Relaxed structures from a DFT study of these cases:
- an inhibitor layer of ethanol (bound by EtOH + OH* → C2H5O* + H2O) on amorphous SiO2 with 4.1 OH per nm²
- a full inhibitor layer of ethanol (bound by EtOH + OH* → C2H5O* + H2O) on amorphous SiO2 with 4.1 OH per nm²

They can include metastable forms and reference structures, such as a clean host or a free molecule. Learned potentials proposed many of the starting structures, and made any amorphous part.

A slab (C8H28O60Si29), relaxed in r2SCAN+rVV10 with the first 34 atoms held:
125
Lattice="12.0481 0 0 -0.1842 12.0409 0 0 0 27.5" pbc="T T F"
H 6.495 8.504 6
H 1.397 2.37 6.221
H 5.891 4.253 6.189
H 11.44 11.547 6.235
O 0.269 11.591 6.618
O 0.771 2.226 6.933
O 8.161 3.645 7.092
H 10.633 4.226 7.212
Si 6.606 3.958 7.436
Si 6.571 8.685 7.449
Si 0.771 0.764 7.654
O 7.192 10.182 7.743
H 2.94 4.14 7.884
Si 9.444 3.98 8.027
O 5.941 2.668 8.148
O 7.549 7.546 8.092
O 5.076 8.57 8.086
O 2.237 0.405 8.21
O 6.488 5.182 8.481
O 9.145 0.083 8.704
O 11.695 0.874 8.784
O 9.067 5.368 8.81
O 3.884 10.753 8.875
O 9.703 2.679 8.951
Si 7.654 6.183 8.968
Si 7.948 10.878 9
Si 3.326 0.06 9.347
Si 10.2 1.178 9.301
Si 4.285 9.267 9.312
O 8.806 9.659 9.647
O 2.968 8.441 9.835
O 6.863 11.426 10.101
O 5.329 9.28 10.562
O 2.308 11.819 10.685
Si 3.014 4.294 9.33
O 3.014 5.89 9.461
O 4.467 1.164 9.659
Si 5.362 2.513 9.661
O 4.381 3.744 9.99
O 1.804 3.597 10.158
O 7.303 6.461 10.514
Si 2.855 7.021 10.57
O 6.542 2.621 10.77
O 10.344 1.092 10.902
Si 9.182 9.482 11.222
O 1.41 6.794 11.277
O 10.661 10.021 11.514
O 11.729 3.274 11.555
O 4.135 7.029 11.581
Si 1.295 3.31 11.67
O 9.011 7.963 11.736
Si 7.091 11.494 11.718
O 9.041 3.171 11.751
Si 10.448 2.358 11.923
Si 4.979 8.394 11.914
Si 7.6 2.451 11.987
Si 7.678 7.068 11.952
Si 2 0.283 12.135
O 7.932 0.872 12.072
O 8.145 10.347 12.098
O 1.957 1.92 12.223
O 0.318 11.808 12.363
O 6.412 7.942 12.514
O 1.693 4.578 12.647
Si 1.168 6.126 12.736
O 5.843 11.32 12.738
Si 11.383 10.627 12.825
O 4.001 9.237 12.883
O 7.996 5.904 13.01
O 11.703 6.143 13.334
O 2.744 11.604 13.26
O 10.737 1.82 13.405
O 0.196 9.373 13.392
O 7.053 2.865 13.451
O 1.928 7.187 13.727
O 10.334 11.281 13.887
Si 3.378 10.277 13.959
Si 1.131 8.48 14.365
Si 5.936 11.39 14.396
Si 10.223 0.744 14.504
Si 8.543 5.64 14.506
H 5.767 6.651 14.517
H 8.092 8.84 14.544
O 9.244 4.178 14.609
H 5.622 4.894 14.656
O 8.709 1.164 14.844
Si 7.315 2.005 14.838
O 6.152 0.878 14.867
Si 11.268 6.492 14.885
O 9.676 6.752 14.91
O 2.282 9.489 14.882
O 4.561 10.731 14.943
O 7.219 10.633 14.985
H 10.05 4.136 15.148
H 0.792 0.049 15.158
C 5.904 5.805 15.192
H 6.47 8.717 15.251
C 7.422 9.257 15.301
H 1.134 4.076 15.36
O 0.088 7.778 15.409
O 7.303 5.719 15.552
O 11.521 5.209 15.849
O 11.071 0.897 15.872
C 0.284 0.262 16.107
O 7.071 2.909 16.143
H 7.372 3.827 16.136
C 0.762 4.671 16.202
H 4.032 6.064 16.18
H 1.458 5.499 16.373
C 5.088 5.971 16.447
H 11.375 10.306 16.366
H 0.905 0.982 16.645
C 8.031 9.146 16.677
H 8.981 9.683 16.713
H 8.213 8.098 16.921
C -0.078 11.038 16.915
H 5.387 6.87 16.989
H 5.206 5.108 17.103
H 0.893 10.594 17.14
H 11.942 3.02 17.259
C 0.607 3.826 17.44
H 7.364 9.574 17.427
H 1.568 3.389 17.716
H 11.46 11.26 17.853
H 0.248 4.43 18.274
